Relaxed surfaces of Ru3Ir7 (C2/m)

Miller indices refer to the conventional cell with roughly a = 13.9 Å, b = 3.9 Å, c = 5.5 Å, beta = 101.2°. A slab's termination, or an adsorbate's site, needn't be the most stable one. Unless it was free, the lattice is the bulk crystal's, which may come from another functional.

A (11-2) slab (28 Ir and 12 Ru atoms), relaxed in r2SCAN:
40
Lattice="7.1575 0 0 3.0598 8.8502 0 0 0 21.0637" pbc="T T F"
Ir 1.54 0.301 7.281
Ir 6.136 1.186 7.275
Ir 3.589 2.051 7.278
Ru 8.172 2.945 7.283
Ir 5.614 3.836 7.278
Ir 3.052 4.727 7.271
Ir 7.674 5.601 7.281
Ru 5.123 6.498 7.29
Ir 9.702 7.363 7.275
Ru 7.124 8.267 7.292
Ru 3.095 0.588 9.389
Ir 0.511 1.469 9.446
Ru 5.087 2.365 9.426
Ir 2.566 3.238 9.443
Ir 7.159 4.121 9.426
Ru 2.045 5.9 9.402
Ir 6.64 6.787 9.425
Ir 4.078 7.67 9.432
Ir 8.677 8.558 9.445
Ir 4.603 5.008 9.452
Ir 4.598 0.885 11.611
Ir 2.041 1.773 11.638
Ir 6.635 2.655 11.62
Ru 4.114 3.528 11.637
Ir 1.532 4.424 11.618
Ir 3.584 6.186 11.618
Ir 8.182 7.074 11.632
Ir 5.62 7.957 11.639
Ru 6.105 5.306 11.675
Ru 3.058 8.844 11.662
Ir 1.526 0.292 13.783
Ir 6.149 1.166 13.793
Ir 3.586 2.057 13.785
Ru 1.028 2.948 13.781
Ir 5.611 3.842 13.786
Ir 3.065 4.707 13.788
Ir 7.661 5.592 13.783
Ru 5.136 6.477 13.771
Ir 2.559 7.381 13.788
Ru 7.138 8.246 13.774

A (11-2) slab with O added as an adsorbate (28 Ir, 1 O and 12 Ru atoms), relaxed in r2SCAN with the first 20 atoms held:
41
Lattice="7.1575 0 0 3.0598 8.8502 0 0 0 21.0637" pbc="T T F"
Ir 1.54 0.301 6.031
Ir 6.136 1.186 6.025
Ir 3.589 2.051 6.028
Ru 8.172 2.945 6.033
Ir 5.614 3.836 6.028
Ir 3.052 4.727 6.021
Ir 7.674 5.601 6.031
Ru 5.123 6.498 6.04
Ir 9.702 7.363 6.025
Ru 7.124 8.267 6.042
Ru 3.095 0.588 8.139
Ir 0.511 1.469 8.196
Ru 5.087 2.365 8.176
Ir 2.566 3.238 8.193
Ir 7.159 4.121 8.176
Ir 4.603 5.008 8.202
Ru 2.045 5.9 8.152
Ir 6.64 6.787 8.175
Ir 4.078 7.67 8.182
Ir 8.677 8.558 8.195
Ir 4.598 0.886 10.34
Ir 2.04 1.778 10.381
Ir 6.634 2.66 10.368
Ru 4.112 3.534 10.383
Ir 8.68 4.438 10.372
Ru 6.105 5.31 10.41
Ir 3.582 6.188 10.357
Ir 8.181 7.079 10.373
Ir 5.623 7.957 10.388
Ru 3.057 8.843 10.416
Ir 1.488 0.351 12.53
Ir 6.122 1.142 12.537
Ir 3.591 2.033 12.527
Ru 1.031 2.969 12.521
Ir 5.598 3.795 12.53
Ir 3.067 4.715 12.522
Ir 2.638 7.378 12.533
Ir 7.682 5.567 12.603
Ru 5.13 6.468 12.595
Ru 7.131 8.273 12.601
O 6.644 6.788 13.85

A (11-2) slab with O added as an adsorbate (28 Ir, 1 O and 12 Ru atoms), relaxed in r2SCAN with the first 20 atoms held:
41
Lattice="7.1575 0 0 3.0598 8.8502 0 0 0 21.0637" pbc="T T F"
Ir 1.54 0.301 6.031
Ir 6.136 1.186 6.025
Ir 3.589 2.051 6.028
Ru 8.172 2.945 6.033
Ir 5.614 3.836 6.028
Ir 3.052 4.727 6.021
Ir 7.674 5.601 6.031
Ru 5.123 6.498 6.04
Ir 9.702 7.363 6.025
Ru 7.124 8.267 6.042
Ru 3.095 0.588 8.139
Ir 0.511 1.469 8.196
Ru 5.087 2.365 8.176
Ir 2.566 3.238 8.193
Ir 7.159 4.121 8.176
Ir 4.603 5.008 8.202
Ru 2.045 5.9 8.152
Ir 6.64 6.787 8.175
Ir 4.078 7.67 8.182
Ir 8.677 8.558 8.195
Ir 5.619 7.963 10.343
Ir 4.588 0.885 10.36
Ir 2.04 1.76 10.394
Ir 6.637 2.653 10.366
Ru 4.119 3.528 10.371
Ir 1.534 4.421 10.36
Ru 6.107 5.326 10.425
Ir 3.592 6.2 10.372
Ir 8.167 7.073 10.373
Ru 3.071 8.838 10.411
Ir 6.136 1.169 12.542
Ir 3.591 2.106 12.523
Ru 1.022 2.93 12.526
Ir 5.614 3.852 12.534
Ir 3.073 4.721 12.536
Ir 7.69 5.547 12.519
Ir 9.654 7.375 12.533
Ir 1.491 0.339 12.597
Ru 5.096 6.401 12.591
Ru 7.203 8.267 12.583
O 5.635 7.933 13.739

A (11-2) slab with CO added as an adsorbate (1 C, 28 Ir, 1 O and 12 Ru atoms), relaxed in r2SCAN with the first 20 atoms held:
42
Lattice="7.1575 0 0 3.0598 8.8502 0 0 0 21.0637" pbc="T T F"
Ir 1.54 0.301 6.031
Ir 6.136 1.186 6.025
Ir 3.589 2.051 6.028
Ru 8.172 2.945 6.033
Ir 5.614 3.836 6.028
Ir 3.052 4.727 6.021
Ir 7.674 5.601 6.031
Ru 5.123 6.498 6.04
Ir 9.702 7.363 6.025
Ru 7.124 8.267 6.042
Ru 3.095 0.588 8.139
Ir 0.511 1.469 8.196
Ru 5.087 2.365 8.176
Ir 2.566 3.238 8.193
Ir 7.159 4.121 8.176
Ir 4.603 5.008 8.202
Ru 2.045 5.9 8.152
Ir 6.64 6.787 8.175
Ir 4.078 7.67 8.182
Ir 8.677 8.558 8.195
Ir 4.607 0.878 10.36
Ir 2.037 1.771 10.387
Ir 6.638 2.654 10.369
Ru 4.114 3.539 10.386
Ir 1.537 4.437 10.362
Ru 6.1 5.322 10.431
Ir 3.582 6.199 10.372
Ir 8.201 7.083 10.394
Ir 5.622 7.957 10.393
Ru 10.213 8.844 10.4
Ir 1.543 0.321 12.525
Ir 6.142 1.201 12.537
Ir 3.582 2.063 12.529
Ru 1.028 2.955 12.524
Ir 5.616 3.84 12.531
Ir 3.073 4.686 12.532
Ir 7.645 5.584 12.527
Ru 5.149 6.473 12.516
Ru 7.116 8.261 12.519
Ir 9.703 7.373 12.736
C 2.607 7.376 14.575
O 2.64 7.384 15.723

A (11-2) slab with CO added as an adsorbate (1 C, 28 Ir, 1 O and 12 Ru atoms), relaxed in r2SCAN with the first 20 atoms held:
42
Lattice="7.1575 0 0 3.0598 8.8502 0 0 0 21.0637" pbc="T T F"
Ir 1.54 0.301 6.031
Ir 6.136 1.186 6.025
Ir 3.589 2.051 6.028
Ru 8.172 2.945 6.033
Ir 5.614 3.836 6.028
Ir 3.052 4.727 6.021
Ir 7.674 5.601 6.031
Ru 5.123 6.498 6.04
Ir 9.702 7.363 6.025
Ru 7.124 8.267 6.042
Ru 3.095 0.588 8.139
Ir 0.511 1.469 8.196
Ru 5.087 2.365 8.176
Ir 2.566 3.238 8.193
Ir 7.159 4.121 8.176
Ir 4.603 5.008 8.202
Ru 2.045 5.9 8.152
Ir 6.64 6.787 8.175
Ir 4.078 7.67 8.182
Ir 8.677 8.558 8.195
Ru 0.008 0.007 10.405
Ir 4.596 0.896 10.375
Ir 2.036 1.779 10.373
Ir 6.641 2.656 10.36
Ru 4.116 3.526 10.397
Ir 1.532 4.425 10.354
Ru 6.117 5.294 10.416
Ir 3.585 6.18 10.373
Ir 8.181 7.068 10.384
Ir 5.619 7.964 10.391
Ir 1.532 0.278 12.528
Ir 6.139 1.151 12.537
Ir 3.594 2.054 12.532
Ir 5.601 3.848 12.529
Ir 3.077 4.725 12.534
Ir 7.658 5.614 12.526
Ru 5.133 6.478 12.514
Ir 2.562 7.382 12.531
Ru 7.144 8.246 12.519
Ru 1.032 2.949 12.723
C 8.164 2.978 14.578
O 8.153 2.989 15.726

A (11-2) slab (35 Ir and 15 Ru atoms), relaxed in r2SCAN:
50
Lattice="7.1575 0 0 3.0598 8.8502 0 0 0 23.2712" pbc="T T F"
Ir 1.544 0.305 7.278
Ir 6.136 1.197 7.27
Ir 3.595 2.047 7.281
Ru 8.165 2.939 7.278
Ir 5.612 3.829 7.28
Ir 3.051 4.74 7.268
Ir 7.681 5.606 7.28
Ru 5.115 6.496 7.284
Ir 2.546 7.354 7.279
Ru 7.122 8.269 7.289
Ru 3.094 0.588 9.387
Ir 0.511 1.476 9.431
Ru 5.084 2.361 9.427
Ir 2.559 3.239 9.435
Ir 7.162 4.122 9.427
Ir 4.599 5.009 9.442
Ru 2.04 5.9 9.402
Ir 6.64 6.792 9.41
Ir 4.081 7.67 9.426
Ir 8.67 8.558 9.437
Ir 4.604 0.889 11.631
Ir 2.031 1.77 11.636
Ir 6.635 2.652 11.635
Ru 4.121 3.535 11.63
Ir 1.532 4.421 11.636
Ru 6.1 5.307 11.641
Ir 3.586 6.19 11.636
Ir 8.19 7.072 11.635
Ir 5.617 7.953 11.64
Ru 3.062 8.846 11.636
Ir 1.551 0.284 13.835
Ir 6.14 1.172 13.845
Ir 5.622 3.833 13.829
Ir 3.059 4.721 13.844
Ir 7.662 5.603 13.836
Ru 5.138 6.482 13.845
Ir 2.553 7.367 13.84
Ir 3.581 2.05 13.861
Ru 1.024 2.943 13.87
Ru 7.127 8.254 13.884
Ru 3.099 0.573 15.982
Ir 0.518 1.488 15.992
Ru 5.106 2.346 15.988
Ir 2.54 3.236 15.991
Ir 7.17 4.102 16.003
Ir 4.609 5.013 15.991
Ru 2.056 5.903 15.993
Ir 6.626 6.795 15.99
Ir 4.085 7.646 16.001
Ir 8.677 8.537 15.993

A (510) slab (35 Ir and 15 Ru atoms), relaxed in r2SCAN:
50
Lattice="5.4082 0 0 -1.3481 11.7077 0 0 0 23.2966" pbc="T T F"
Ir 0.012 1.574 7.292
Ir 2.698 1.556 7.27
Ru 1.334 3.915 7.308
Ir 4.079 3.912 7.297
Ru 0.007 6.23 7.289
Ir 2.708 6.266 7.287
Ir 1.376 8.587 7.289
Ir 4.047 8.594 7.284
Ir 0.004 10.948 7.291
Ru 2.705 10.939 7.296
Ru 1.349 0.81 9.436
Ir 4.066 0.794 9.444
Ru 0.02 3.119 9.399
Ir 1.357 5.465 9.422
Ir 4.065 5.48 9.434
Ir 0.004 7.819 9.447
Ru 2.712 7.824 9.424
Ir 1.356 10.148 9.434
Ir 2.699 3.132 9.453
Ir 4.065 10.163 9.452
Ru 0.019 0.002 11.609
Ir 2.7 0.015 11.646
Ir 1.36 2.351 11.642
Ir 0.008 4.697 11.648
Ru 2.712 4.697 11.648
Ir 1.362 7.037 11.633
Ir 4.062 2.357 11.664
Ir 4.064 7.044 11.654
Ru -0.003 9.393 11.688
Ir 2.725 9.38 11.65
Ir 0.012 1.576 13.85
Ir 2.725 6.262 13.844
Ir 0.011 10.94 13.845
Ru 2.712 1.571 13.873
Ir 1.359 3.915 13.862
Ir 4.067 3.93 13.875
Ru -0.004 6.275 13.898
Ir 1.358 8.601 13.853
Ru 4.075 8.585 13.861
Ir 2.72 10.954 13.863
Ir 1.378 0.801 16.013
Ir 4.049 0.808 16.007
Ir 2.716 3.129 16.009
Ru 0.009 3.165 16.008
Ir 1.345 5.483 16
Ru 4.09 5.48 15.988
Ir 0.004 7.821 16.005
Ir 2.727 7.839 16.026
Ru 1.371 10.163 16.001
Ir 4.072 10.155 16.005

A (100) slab (28 Ir and 12 Ru atoms), relaxed in r2SCAN:
40
Lattice="5.4082 0 0 0 7.6445 0 0 0 27.9492" pbc="T T F"
Ir 2.702 0 7.381
Ru 5.402 0 7.383
Ir 1.364 1.875 8.624
Ir 4.044 1.878 8.598
Ir 1.364 5.769 8.624
Ir 4.044 5.767 8.598
Ir 0.004 0 9.945
Ru 2.697 0 9.947
Ir 0.011 3.822 9.859
Ru 2.692 3.822 9.891
Ru 1.363 1.912 11.257
Ir 4.052 1.911 11.288
Ru 1.363 5.733 11.257
Ir 4.052 5.733 11.288
Ir 0.006 0 12.631
Ir 2.705 0 12.606
Ir 0.005 3.822 12.621
Ir 2.708 3.822 12.602
Ir 1.356 1.906 13.975
Ru 4.06 1.907 13.975
Ir 1.356 5.739 13.975
Ru 4.06 5.737 13.975
Ir 0.007 0 15.343
Ir 2.706 0 15.318
Ir 0.004 3.822 15.347
Ir 2.707 3.822 15.329
Ru 1.349 1.912 16.692
Ir 4.069 1.911 16.661
Ru 1.349 5.733 16.692
Ir 4.069 5.733 16.661
Ru 0.015 0 18.002
Ir 2.708 0 18.005
Ru 0.02 3.822 18.058
Ir 2.701 3.822 18.091
Ir 1.348 1.875 19.325
Ir 1.348 5.769 19.325
Ir 4.077 1.878 19.351
Ir 4.077 5.767 19.351
Ir 0.01 0 20.568
Ru 2.718 0 20.566

A (310) slab (28 Ir and 12 Ru atoms), relaxed in r2SCAN:
40
Lattice="5.4082 0 0 -1.3481 8.8675 0 0 0 25.4967" pbc="T T F"
Ir 0.015 1.974 7.36
Ru 2.688 1.987 7.35
Ir 0.026 8.673 7.874
Ir 2.687 8.667 7.856
Ir 1.354 6.422 8.43
Ru 4.06 6.408 8.441
Ir -0.001 4.144 8.901
Ir 2.711 4.127 8.937
Ru 1.366 1.856 9.528
Ir 4.048 1.882 9.57
Ru 1.35 8.458 10.148
Ir 4.066 8.443 10.156
Ir 0.004 6.195 10.717
Ir 2.708 6.176 10.696
Ru 4.063 3.921 11.242
Ir 1.352 3.921 11.267
Ir 2.704 1.637 11.882
Ir 0.002 1.654 11.907
Ru 0.022 8.242 12.439
Ir 2.7 8.257 12.468
Ir 4.073 5.989 13.029
Ru 1.342 6.004 13.057
Ir 0.008 3.741 13.614
Ir 2.71 3.724 13.59
Ir 1.36 1.457 14.23
Ru 4.058 1.457 14.255
Ir 1.36 8.05 14.78
Ir 4.065 8.07 14.801
Ru 0.014 5.788 15.349
Ir 2.706 5.802 15.34
Ir 4.072 3.496 15.927
Ru 1.346 3.522 15.969
Ir 2.713 1.234 16.596
Ir 0.001 1.251 16.559
Ir 0.011 7.824 17.067
Ru 2.713 7.838 17.055
Ir 1.338 5.572 17.623
Ir 4.085 5.579 17.641
Ru 0.024 3.391 18.147
Ir 2.697 3.404 18.137
